Relaxed structures from a DFT study of these cases:
- 1,3-dimethylimidazol-2-ylidene adsorbed on amorphous HfO2 with 6.7 OH per nm²
- the reaction O-H* + IMe → O* and (IMe·H)* (IMe = 1,3-dimethylimidazol-2-ylidene) on amorphous HfO2 with 6.7 OH per nm²

They can include metastable forms and reference structures, such as a clean host or a free molecule. Learned potentials proposed many of the starting structures, and made any amorphous part.

A slab (C5H22Hf28N2O63), relaxed in r2SCAN+rVV10 with the first 49 atoms held:
120
Lattice="11.0452 0 0 -0.3012 10.8186 0 0 0 35" pbc="T T F"
H 3.936 6.808 6
O 4.146 7.474 6.655
H 0.503 1.544 7.021
H 2.618 3.776 7.006
O 1.034 0.885 7.479
O 1.971 3.436 7.627
H 6.892 8.544 7.691
O 1.544 9.102 7.87
O 9.528 8.735 8.066
Hf 3.057 7.979 8.209
H 4.377 10.627 8.22
O 2.018 6.307 8.3
O 4.565 9.685 8.312
O 6.901 8.256 8.61
Hf -0.088 9.996 8.558
O 10.165 4.413 8.75
Hf 2.333 1.742 8.914
O 4.261 1.958 8.916
Hf 1.026 4.792 8.981
H 6.879 6.044 8.958
O 9.872 0.572 9.287
O 6.962 5.309 9.578
O 7.57 2.533 9.751
Hf 8.725 8.243 9.782
O 1.72 0.124 9.932
Hf 5.617 9.168 10.042
O 1.548 3.061 10.13
Hf 8.717 4.309 10.109
O 3.958 7.954 10.117
Hf 5.618 2.347 10.356
O 9.403 6.454 10.39
O 10.53 9.066 10.431
O 5.564 0.263 10.567
Hf 8.797 1.012 10.78
O 7.66 9.826 10.836
O 0.983 5.385 10.872
O 5.046 4.194 10.951
O 6.887 7.56 10.973
O 9.74 2.813 11.216
Hf 6.206 5.764 11.69
O 1.466 8.172 11.661
Hf 0.732 10.249 11.7
Hf -0.152 6.857 11.828
Hf 0.517 3.438 11.92
O 7.726 4.499 11.956
O 4.279 2.08 12.061
O 6.846 1.814 12.203
Hf 3.387 7.977 12.179
O 5.192 9.052 12.168
O 9.962 0.165 12.249
O 0.985 1.48 12.34
O 4.174 6.111 12.333
O 2.795 10.158 12.541
Hf 5.187 0.298 12.643
O 10.294 5.039 12.585
Hf 4.026 3.994 12.767
O 9.394 8.087 12.796
Hf 7.362 8.731 12.774
O 2.085 3.88 13.166
O 6.718 6.899 13.473
Hf 7.478 3.114 13.606
O 5.773 4.235 13.613
O 6.671 10.467 13.565
O 0.454 9.89 13.716
O 0.391 6.861 13.917
Hf 10.774 1.059 13.975
O -0.085 3.158 14.219
O 8.851 1.721 14.276
O 3.011 8.112 14.253
O 4.365 0.223 14.496
Hf 10.225 5.149 14.566
Hf 10.147 8.573 14.729
Hf 2.236 10.085 14.735
O 8.276 4.708 14.773
H 5.805 4.833 14.933
O 7.941 8.747 14.879
O 3.193 5.216 15.023
O 1.544 1.231 15.076
O 6.569 1.902 15.166
Hf 1.85 3.316 15.156
Hf 7.95 0.165 15.292
O 3.889 2.879 15.287
O 9.663 10.487 15.331
Hf 7.418 6.681 15.364
Hf 1.919 6.807 15.382
O 9.457 6.818 15.635
O 0.732 5.042 15.83
O 5.892 5.268 15.859
O 0.969 8.608 15.872
Hf 4.906 1.309 16.08
O 6.006 10.542 16.581
H 7.847 3.22 16.706
O 3.062 10.672 16.697
Hf 4.169 4.659 16.783
H 5.865 9.603 16.786
O 6.643 7.577 16.992
O 2.95 6.446 17.182
O 2.327 3.585 17.253
H 9.317 4.021 17.317
H 2.413 10.761 17.399
C 8.764 0.933 17.507
O 4.999 2.775 17.632
C 8.458 3.401 17.583
H 1.657 4.192 17.59
H 6.051 7.052 17.553
H 8.319 9.068 17.596
H 10.106 9.216 17.687
H 3.176 6.909 17.992
N 8.909 2.133 18.122
C 9.158 9.446 18.18
H 7.861 3.929 18.329
N 9.332 0.062 18.384
O 4.894 5.493 18.503
H 5.046 2.727 18.587
H 5.64 5.102 18.96
H 9.129 8.952 19.15
C 9.561 2.02 19.332
C 9.829 0.704 19.496
H 9.767 2.872 19.957
H 10.315 0.175 20.297

A slab (C5H22Hf28N2O63), relaxed in r2SCAN+rVV10 with the first 49 atoms held:
120
Lattice="11.0452 0 0 -0.3012 10.8186 0 0 0 35" pbc="T T F"
H 3.936 6.808 6
O 4.146 7.474 6.655
H 0.503 1.544 7.021
H 2.618 3.776 7.006
O 1.034 0.885 7.479
O 1.971 3.436 7.627
H 6.892 8.544 7.691
O 1.544 9.102 7.87
O 9.528 8.735 8.066
Hf 3.057 7.979 8.209
H 4.377 10.627 8.22
O 2.018 6.307 8.3
O 4.565 9.685 8.312
O 6.901 8.256 8.61
Hf -0.088 9.996 8.558
O 10.165 4.413 8.75
Hf 2.333 1.742 8.914
O 4.261 1.958 8.916
Hf 1.026 4.792 8.981
H 6.879 6.044 8.958
O 9.872 0.572 9.287
O 6.962 5.309 9.578
O 7.57 2.533 9.751
Hf 8.725 8.243 9.782
O 1.72 0.124 9.932
Hf 5.617 9.168 10.042
O 1.548 3.061 10.13
Hf 8.717 4.309 10.109
O 3.958 7.954 10.117
Hf 5.618 2.347 10.356
O 9.403 6.454 10.39
O 10.53 9.066 10.431
O 5.564 0.263 10.567
Hf 8.797 1.012 10.78
O 7.66 9.826 10.836
O 0.983 5.385 10.872
O 5.046 4.194 10.951
O 6.887 7.56 10.973
O 9.74 2.813 11.216
Hf 6.206 5.764 11.69
O 1.466 8.172 11.661
Hf 0.732 10.249 11.7
Hf -0.152 6.857 11.828
Hf 0.517 3.438 11.92
O 7.726 4.499 11.956
O 4.279 2.08 12.061
O 6.846 1.814 12.203
Hf 3.387 7.977 12.179
O 5.192 9.052 12.168
O 9.966 0.167 12.246
O 0.989 1.482 12.343
O 4.172 6.11 12.335
O 2.794 10.159 12.54
Hf 5.188 0.297 12.645
O 10.292 5.037 12.583
Hf 4.024 3.991 12.763
O 9.393 8.088 12.797
Hf 7.361 8.728 12.775
O 2.083 3.892 13.171
O 6.717 6.898 13.473
Hf 7.473 3.113 13.609
O 5.767 4.236 13.616
O 6.674 10.466 13.564
O 0.454 9.89 13.716
O 0.392 6.859 13.911
Hf 10.774 1.06 13.976
O -0.084 3.157 14.221
O 8.851 1.723 14.273
O 3.012 8.113 14.252
O 4.368 0.217 14.497
Hf 10.225 5.144 14.564
Hf 10.146 8.575 14.73
Hf 2.237 10.088 14.735
O 8.273 4.709 14.775
H 5.786 4.853 14.93
O 7.938 8.742 14.884
O 1.542 1.228 15.081
O 3.191 5.214 15.051
O 6.565 1.894 15.156
Hf 1.851 3.319 15.162
Hf 7.948 0.169 15.292
O 3.877 2.869 15.29
O 9.66 10.487 15.328
Hf 7.428 6.675 15.365
Hf 1.915 6.805 15.369
O 9.466 6.816 15.629
O 0.729 5.045 15.831
O 5.878 5.288 15.856
O 0.97 8.605 15.873
Hf 4.904 1.312 16.086
O 6.007 10.544 16.585
H 7.79 3.235 16.709
O 3.061 10.673 16.701
Hf 4.178 4.66 16.803
H 5.861 9.61 16.801
O 6.704 7.542 17.034
O 2.952 6.477 17.194
O 2.325 3.601 17.259
H 9.212 4.087 17.358
H 2.4 10.808 17.385
C 8.759 0.964 17.502
O 5.002 2.779 17.603
C 8.376 3.426 17.601
H 1.648 4.205 17.585
H 6.191 6.954 17.607
H 8.367 9.097 17.594
H 10.15 9.272 17.675
H 3.091 7.086 17.92
N 8.878 2.167 18.119
C 9.202 9.49 18.172
H 7.745 3.916 18.345
N 9.355 0.105 18.372
H 5.375 2.939 18.473
O 5.008 5.287 18.552
H 9.184 8.999 19.145
H 4.664 5.897 19.203
C 9.546 2.067 19.321
C 9.847 0.757 19.481
H 9.734 2.922 19.947
H 10.353 0.239 20.276

A slab (C5H22Hf28N2O63), relaxed in r2SCAN+rVV10 with the first 49 atoms held:
120
Lattice="11.0452 0 0 -0.3012 10.8186 0 0 0 35" pbc="T T F"
H 3.936 6.808 6
O 4.146 7.474 6.655
H 0.503 1.544 7.021
H 2.618 3.776 7.006
O 1.034 0.885 7.479
O 1.971 3.436 7.627
H 6.892 8.544 7.691
O 1.544 9.102 7.87
O 9.528 8.735 8.066
Hf 3.057 7.979 8.209
H 4.377 10.627 8.22
O 2.018 6.307 8.3
O 4.565 9.685 8.312
O 6.901 8.256 8.61
Hf -0.088 9.996 8.558
O 10.165 4.413 8.75
Hf 2.333 1.742 8.914
O 4.261 1.958 8.916
Hf 1.026 4.792 8.981
H 6.879 6.044 8.958
O 9.872 0.572 9.287
O 6.962 5.309 9.578
O 7.57 2.533 9.751
Hf 8.725 8.243 9.782
O 1.72 0.124 9.932
Hf 5.617 9.168 10.042
O 1.548 3.061 10.13
Hf 8.717 4.309 10.109
O 3.958 7.954 10.117
Hf 5.618 2.347 10.356
O 9.403 6.454 10.39
O 10.53 9.066 10.431
O 5.564 0.263 10.567
Hf 8.797 1.012 10.78
O 7.66 9.826 10.836
O 0.983 5.385 10.872
O 5.046 4.194 10.951
O 6.887 7.56 10.973
O 9.74 2.813 11.216
Hf 6.206 5.764 11.69
O 1.466 8.172 11.661
Hf 0.732 10.249 11.7
Hf -0.152 6.857 11.828
Hf 0.517 3.438 11.92
O 7.726 4.499 11.956
O 4.279 2.08 12.061
O 6.846 1.814 12.203
Hf 3.387 7.977 12.179
O 5.192 9.052 12.168
O 9.971 0.177 12.259
O 4.178 6.13 12.347
O 1.001 1.493 12.358
Hf 5.159 0.304 12.634
O 10.286 5.044 12.599
O 2.785 10.193 12.564
Hf 7.378 8.693 12.749
Hf 4.035 3.954 12.819
O 9.407 8.104 12.798
O 2.063 4.019 13.15
O 6.751 6.895 13.475
O 6.701 10.466 13.481
Hf 7.479 3.158 13.588
O 5.809 4.326 13.598
O 0.444 9.914 13.734
O 0.387 6.882 13.921
Hf 10.777 1.071 13.991
O -0.06 3.156 14.213
O 3.004 8.118 14.248
O 8.85 1.746 14.274
O 4.479 0.066 14.543
Hf 10.243 5.148 14.582
Hf 10.144 8.613 14.746
O 3.868 2.782 14.759
O 8.297 4.707 14.841
Hf 2.256 10.085 14.752
H 5.769 4.934 14.946
O 7.934 8.768 14.854
O 6.523 1.907 15.031
Hf 7.877 0.166 15.141
O 1.54 1.224 15.102
Hf 1.887 3.331 15.111
O 3.237 5.25 15.122
Hf 7.454 6.705 15.395
Hf 1.908 6.82 15.371
O 9.603 10.537 15.399
O 9.497 6.846 15.635
O 0.784 5.031 15.805
Hf 4.808 1.482 15.949
O 5.865 5.379 15.863
O 0.985 8.647 15.871
O 6.506 0.053 16.721
O 3.103 10.803 16.704
Hf 4.172 4.868 16.906
O 2.708 3.361 17.101
O 6.834 7.56 17.085
H 6.041 9.987 17.081
H 0.643 0.357 17.173
H 6.259 3.251 17.194
O 2.868 6.578 17.232
O 5.323 3.062 17.338
H 2.772 0.164 17.405
H 1.867 3.228 17.732
H 6.219 7.1 17.676
H 10.132 5.948 17.87
H 3.031 7.107 18.016
C 0.17 0.496 18.144
N 10.621 1.822 18.22
H 10.132 10.566 18.248
H 8.525 1.279 18.281
C 9.264 2.065 18.291
C 0.304 2.968 18.273
C 9.128 3.412 18.399
N 10.403 3.934 18.39
H 0.713 5.496 18.404
H 8.254 4.033 18.496
C 10.697 5.344 18.58
O 4.883 5.748 18.583
H 0.891 0.38 18.953
H 5.454 5.249 19.171
H 10.44 5.638 19.6

A slab (C5H22Hf28N2O63), relaxed in r2SCAN+rVV10 with the first 49 atoms held:
120
Lattice="11.0452 0 0 -0.3012 10.8186 0 0 0 35" pbc="T T F"
H 3.936 6.808 6
O 4.146 7.474 6.655
H 0.503 1.544 7.021
H 2.618 3.776 7.006
O 1.034 0.885 7.479
O 1.971 3.436 7.627
H 6.892 8.544 7.691
O 1.544 9.102 7.87
O 9.528 8.735 8.066
Hf 3.057 7.979 8.209
H 4.377 10.627 8.22
O 2.018 6.307 8.3
O 4.565 9.685 8.312
O 6.901 8.256 8.61
Hf -0.088 9.996 8.558
O 10.165 4.413 8.75
Hf 2.333 1.742 8.914
O 4.261 1.958 8.916
Hf 1.026 4.792 8.981
H 6.879 6.044 8.958
O 9.872 0.572 9.287
O 6.962 5.309 9.578
O 7.57 2.533 9.751
Hf 8.725 8.243 9.782
O 1.72 0.124 9.932
Hf 5.617 9.168 10.042
O 1.548 3.061 10.13
Hf 8.717 4.309 10.109
O 3.958 7.954 10.117
Hf 5.618 2.347 10.356
O 9.403 6.454 10.39
O 10.53 9.066 10.431
O 5.564 0.263 10.567
Hf 8.797 1.012 10.78
O 7.66 9.826 10.836
O 0.983 5.385 10.872
O 5.046 4.194 10.951
O 6.887 7.56 10.973
O 9.74 2.813 11.216
Hf 6.206 5.764 11.69
O 1.466 8.172 11.661
Hf 0.732 10.249 11.7
Hf -0.152 6.857 11.828
Hf 0.517 3.438 11.92
O 7.726 4.499 11.956
O 4.279 2.08 12.061
O 6.846 1.814 12.203
Hf 3.387 7.977 12.179
O 5.192 9.052 12.168
O 9.963 0.165 12.248
O 0.986 1.48 12.341
O 4.173 6.111 12.333
O 2.796 10.158 12.54
Hf 5.185 0.297 12.643
O 10.294 5.038 12.585
Hf 4.026 3.995 12.767
O 9.393 8.087 12.795
Hf 7.36 8.73 12.775
O 2.084 3.88 13.166
O 6.717 6.899 13.473
Hf 7.478 3.114 13.606
O 5.773 4.235 13.612
O 6.669 10.467 13.566
O 0.454 9.89 13.716
O 0.391 6.861 13.916
Hf 10.773 1.059 13.975
O -0.086 3.157 14.218
O 8.85 1.721 14.276
O 3.011 8.113 14.254
O 4.364 0.223 14.497
Hf 10.225 5.148 14.566
Hf 10.145 8.573 14.728
Hf 2.236 10.084 14.737
O 8.276 4.708 14.773
H 5.805 4.832 14.932
O 7.941 8.746 14.878
O 3.194 5.218 15.023
O 1.543 1.231 15.077
O 6.569 1.903 15.167
Hf 1.849 3.315 15.156
Hf 7.949 0.165 15.293
O 3.889 2.88 15.286
O 9.662 10.486 15.328
Hf 7.419 6.679 15.365
Hf 1.918 6.806 15.381
O 9.458 6.817 15.634
O 0.732 5.041 15.829
O 5.892 5.267 15.858
O 0.97 8.608 15.872
Hf 4.905 1.311 16.08
O 6.005 10.544 16.581
H 7.841 3.21 16.713
O 3.061 10.675 16.698
Hf 4.168 4.661 16.782
H 5.864 9.606 16.792
O 6.651 7.571 16.997
O 2.948 6.445 17.184
O 2.327 3.584 17.254
H 9.283 4.056 17.331
H 2.412 10.766 17.4
C 8.785 0.933 17.501
O 4.997 2.774 17.634
C 8.451 3.398 17.59
H 1.656 4.19 17.59
H 6.059 7.047 17.56
H 8.359 9.076 17.59
H 10.148 9.21 17.669
H 3.172 6.91 17.993
N 8.952 2.138 18.102
C 9.205 9.452 18.165
H 7.838 3.889 18.349
N 9.391 0.069 18.359
O 4.895 5.493 18.502
H 5.009 2.721 18.59
H 5.643 5.098 18.953
H 9.177 8.965 19.14
C 9.659 2.035 19.282
C 9.936 0.72 19.444
H 9.891 2.891 19.891
H 10.458 0.198 20.226

A slab (C5H22Hf28N2O63), relaxed in r2SCAN+rVV10 with the first 49 atoms held:
120
Lattice="11.0452 0 0 -0.3012 10.8186 0 0 0 35" pbc="T T F"
H 3.936 6.808 6
O 4.146 7.474 6.655
H 0.503 1.544 7.021
H 2.618 3.776 7.006
O 1.034 0.885 7.479
O 1.971 3.436 7.627
H 6.892 8.544 7.691
O 1.544 9.102 7.87
O 9.528 8.735 8.066
Hf 3.057 7.979 8.209
H 4.377 10.627 8.22
O 2.018 6.307 8.3
O 4.565 9.685 8.312
O 6.901 8.256 8.61
Hf -0.088 9.996 8.558
O 10.165 4.413 8.75
Hf 2.333 1.742 8.914
O 4.261 1.958 8.916
Hf 1.026 4.792 8.981
H 6.879 6.044 8.958
O 9.872 0.572 9.287
O 6.962 5.309 9.578
O 7.57 2.533 9.751
Hf 8.725 8.243 9.782
O 1.72 0.124 9.932
Hf 5.617 9.168 10.042
O 1.548 3.061 10.13
Hf 8.717 4.309 10.109
O 3.958 7.954 10.117
Hf 5.618 2.347 10.356
O 9.403 6.454 10.39
O 10.53 9.066 10.431
O 5.564 0.263 10.567
Hf 8.797 1.012 10.78
O 7.66 9.826 10.836
O 0.983 5.385 10.872
O 5.046 4.194 10.951
O 6.887 7.56 10.973
O 9.74 2.813 11.216
Hf 6.206 5.764 11.69
O 1.466 8.172 11.661
Hf 0.732 10.249 11.7
Hf -0.152 6.857 11.828
Hf 0.517 3.438 11.92
O 7.726 4.499 11.956
O 4.279 2.08 12.061
O 6.846 1.814 12.203
Hf 3.387 7.977 12.179
O 5.192 9.052 12.168
O 9.965 0.162 12.257
O 0.987 1.481 12.344
O 4.175 6.114 12.335
O 2.795 10.174 12.544
Hf 5.153 0.299 12.634
O 10.293 5.038 12.588
Hf 7.384 8.7 12.745
Hf 4.03 3.994 12.779
O 9.408 8.091 12.795
O 2.084 3.899 13.152
O 6.736 6.89 13.467
O 6.695 10.464 13.492
Hf 7.485 3.13 13.606
O 5.783 4.256 13.607
O 0.454 9.906 13.73
O 0.397 6.865 13.92
Hf 10.791 1.063 13.988
O 8.865 1.727 14.245
O -0.071 3.159 14.224
O 3.015 8.112 14.248
O 4.424 0.158 14.519
Hf 10.23 5.157 14.57
O 8.288 4.705 14.803
Hf 10.163 8.597 14.752
O 7.941 8.763 14.841
Hf 2.254 10.089 14.758
H 5.793 4.887 14.913
O 3.195 5.203 15.028
Hf 7.914 0.143 15.145
O 1.56 1.23 15.081
O 6.583 1.881 15.114
Hf 1.865 3.331 15.146
O 3.893 2.853 15.21
Hf 7.425 6.704 15.374
Hf 1.935 6.8 15.384
O 9.632 10.517 15.393
O 9.466 6.84 15.624
O 0.732 5.042 15.839
O 5.875 5.33 15.834
O 0.988 8.62 15.867
Hf 4.921 1.359 16.078
O 6.179 10.648 16.639
O 3.111 10.701 16.706
Hf 4.205 4.659 16.816
H 6.052 9.708 16.867
O 6.671 7.635 16.988
O 2.361 3.566 17.231
O 2.963 6.455 17.18
H 10.384 2.769 17.398
H 2.5 10.782 17.443
H 9.305 5.003 17.493
O 5.049 2.819 17.58
H 1.707 4.163 17.613
H 6.095 7.118 17.573
H 7.531 5.024 17.704
C 9.494 2.418 17.896
H 3.152 6.909 18.004
C 8.479 4.699 18.133
H 9.649 0.227 18.207
H 5.823 2.836 18.242
C 9.133 1.169 18.293
N 8.467 3.254 18.271
O 4.936 5.513 18.496
N 7.898 1.305 18.896
C 7.45 2.587 18.879
H 7.052 10.11 18.998
H 5.49 4.991 19.084
H 8.602 5.167 19.11
C 7.191 0.217 19.547
H 6.13 0.452 19.559
H 7.545 0.102 20.572

A slab (C5H22Hf28N2O63), relaxed in r2SCAN+rVV10 with the first 49 atoms held:
120
Lattice="11.0452 0 0 -0.3012 10.8186 0 0 0 35" pbc="T T F"
H 3.936 6.808 6
O 4.146 7.474 6.655
H 0.503 1.544 7.021
H 2.618 3.776 7.006
O 1.034 0.885 7.479
O 1.971 3.436 7.627
H 6.892 8.544 7.691
O 1.544 9.102 7.87
O 9.528 8.735 8.066
Hf 3.057 7.979 8.209
H 4.377 10.627 8.22
O 2.018 6.307 8.3
O 4.565 9.685 8.312
O 6.901 8.256 8.61
Hf -0.088 9.996 8.558
O 10.165 4.413 8.75
Hf 2.333 1.742 8.914
O 4.261 1.958 8.916
Hf 1.026 4.792 8.981
H 6.879 6.044 8.958
O 9.872 0.572 9.287
O 6.962 5.309 9.578
O 7.57 2.533 9.751
Hf 8.725 8.243 9.782
O 1.72 0.124 9.932
Hf 5.617 9.168 10.042
O 1.548 3.061 10.13
Hf 8.717 4.309 10.109
O 3.958 7.954 10.117
Hf 5.618 2.347 10.356
O 9.403 6.454 10.39
O 10.53 9.066 10.431
O 5.564 0.263 10.567
Hf 8.797 1.012 10.78
O 7.66 9.826 10.836
O 0.983 5.385 10.872
O 5.046 4.194 10.951
O 6.887 7.56 10.973
O 9.74 2.813 11.216
Hf 6.206 5.764 11.69
O 1.466 8.172 11.661
Hf 0.732 10.249 11.7
Hf -0.152 6.857 11.828
Hf 0.517 3.438 11.92
O 7.726 4.499 11.956
O 4.279 2.08 12.061
O 6.846 1.814 12.203
Hf 3.387 7.977 12.179
O 5.192 9.052 12.168
O 9.963 0.162 12.259
O 0.983 1.48 12.34
O 4.174 6.115 12.33
Hf 5.151 0.3 12.64
O 10.294 5.037 12.592
O 2.799 10.182 12.555
Hf 7.384 8.689 12.746
Hf 4.027 4.001 12.773
O 9.411 8.095 12.795
O 2.085 3.876 13.155
O 6.746 6.88 13.471
O 6.695 10.455 13.48
Hf 7.483 3.129 13.598
O 5.78 4.251 13.601
O 0.456 9.909 13.73
O 0.4 6.868 13.913
Hf 10.79 1.062 13.987
O 8.861 1.724 14.249
O -0.074 3.154 14.232
O 3.023 8.117 14.245
O 4.445 0.153 14.541
Hf 10.231 5.156 14.575
O 8.293 4.689 14.82
Hf 10.165 8.603 14.753
O 7.938 8.763 14.846
Hf 2.26 10.098 14.764
H 5.798 4.896 14.899
O 3.195 5.202 14.999
Hf 7.908 0.128 15.133
O 1.568 1.226 15.073
O 6.567 1.865 15.076
O 3.897 2.853 15.249
Hf 1.863 3.328 15.153
Hf 7.437 6.696 15.393
Hf 1.936 6.806 15.369
O 9.626 10.525 15.397
O 9.479 6.843 15.612
O 0.746 5.04 15.829
O 5.876 5.342 15.818
O 0.994 8.626 15.86
Hf 4.936 1.367 16.098
H 8.721 2.725 16.562
O 3.122 10.716 16.715
O 6.255 10.722 16.717
Hf 4.2 4.68 16.785
O 6.701 7.597 17.021
H 6.147 9.804 17.026
O 2.389 3.546 17.233
O 2.94 6.461 17.162
H 2.521 10.784 17.462
C 8.75 2.559 17.642
O 5.166 2.873 17.562
H 6.098 7.07 17.57
H 1.746 4.093 17.696
H 10.445 4.754 17.7
H 7.935 1.9 17.935
H 9.699 2.094 17.915
H 3.16 6.911 17.981
H 5.856 3.076 18.232
N 8.595 3.818 18.34
C 9.548 4.816 18.297
O 4.881 5.535 18.471
H 5.572 5.003 18.894
C 7.53 4.138 19.124
C 9.087 5.808 19.092
H 9.503 6.773 19.328
N 7.878 5.373 19.592
H 6.693 7.047 20.023
C 7.087 6.16 20.519
H 6.261 5.552 20.875
H 7.707 6.457 21.366

A slab (C5H22Hf28N2O63), relaxed in r2SCAN+rVV10 with the first 49 atoms held:
120
Lattice="11.0452 0 0 -0.3012 10.8186 0 0 0 35" pbc="T T F"
H 3.936 6.808 6
O 4.146 7.474 6.655
H 0.503 1.544 7.021
H 2.618 3.776 7.006
O 1.034 0.885 7.479
O 1.971 3.436 7.627
H 6.892 8.544 7.691
O 1.544 9.102 7.87
O 9.528 8.735 8.066
Hf 3.057 7.979 8.209
H 4.377 10.627 8.22
O 2.018 6.307 8.3
O 4.565 9.685 8.312
O 6.901 8.256 8.61
Hf -0.088 9.996 8.558
O 10.165 4.413 8.75
Hf 2.333 1.742 8.914
O 4.261 1.958 8.916
Hf 1.026 4.792 8.981
H 6.879 6.044 8.958
O 9.872 0.572 9.287
O 6.962 5.309 9.578
O 7.57 2.533 9.751
Hf 8.725 8.243 9.782
O 1.72 0.124 9.932
Hf 5.617 9.168 10.042
O 1.548 3.061 10.13
Hf 8.717 4.309 10.109
O 3.958 7.954 10.117
Hf 5.618 2.347 10.356
O 9.403 6.454 10.39
O 10.53 9.066 10.431
O 5.564 0.263 10.567
Hf 8.797 1.012 10.78
O 7.66 9.826 10.836
O 0.983 5.385 10.872
O 5.046 4.194 10.951
O 6.887 7.56 10.973
O 9.74 2.813 11.216
Hf 6.206 5.764 11.69
O 1.466 8.172 11.661
Hf 0.732 10.249 11.7
Hf -0.152 6.857 11.828
Hf 0.517 3.438 11.92
O 7.726 4.499 11.956
O 4.279 2.08 12.061
O 6.846 1.814 12.203
Hf 3.387 7.977 12.179
O 5.192 9.052 12.168
O 9.92 0.175 12.29
O 0.961 1.468 12.347
O 4.153 6.114 12.315
O 10.295 5.035 12.588
O 2.775 10.178 12.562
Hf 5.191 0.322 12.664
Hf 4.02 4.01 12.745
O 9.399 8.088 12.814
Hf 7.363 8.672 12.769
O 2.089 3.841 13.16
O 6.731 6.867 13.469
O 6.686 10.428 13.519
Hf 7.462 3.124 13.602
O 5.768 4.287 13.569
O 0.429 9.896 13.733
O 0.412 6.853 13.908
Hf 10.751 1.059 13.995
O -0.074 3.148 14.221
O 3.015 8.101 14.246
O 8.844 1.756 14.372
O 4.42 0.106 14.543
Hf 10.247 5.137 14.572
Hf 10.136 8.595 14.75
Hf 2.249 10.077 14.743
O 8.292 4.706 14.828
H 5.708 4.971 14.834
O 6.418 1.881 14.857
O 7.914 8.709 14.907
O 3.181 5.179 14.992
O 1.535 1.206 15.103
Hf 7.862 0.141 15.202
Hf 1.874 3.308 15.162
O 3.882 2.857 15.385
Hf 7.489 6.624 15.409
Hf 1.936 6.788 15.362
O 9.613 10.506 15.423
O 9.528 6.822 15.627
O 0.751 5.03 15.831
O 5.805 5.377 15.771
O 0.994 8.611 15.88
Hf 5.011 1.254 16.112
O 3.12 10.65 16.717
O 6.65 0.204 16.767
Hf 4.19 4.623 16.757
H 0.626 0.865 17.132
O 2.98 6.437 17.153
O 2.316 3.595 17.28
O 7.124 7.028 17.326
H 2.566 10.675 17.498
O 5.108 2.804 17.601
H 1.669 4.239 17.592
H 6.355 6.59 17.732
H 0.197 9.099 17.804
H 10.592 1.956 18.019
H 3.254 6.89 17.954
C 0.134 1.042 18.091
H 5.814 2.867 18.244
C 10.302 9.417 18.234
H 6.193 9.637 18.418
N 9.987 10.747 18.385
O 4.934 5.474 18.485
H 8.946 7.66 18.464
C 9.182 8.707 18.546
C 9.016 0.026 18.768
H 8.473 0.94 18.925
H 0.875 1.155 18.883
N 8.209 9.617 18.886
H 5.433 4.969 19.126
C 6.827 9.318 19.246
H 6.742 8.247 19.39
H 6.577 9.854 20.161
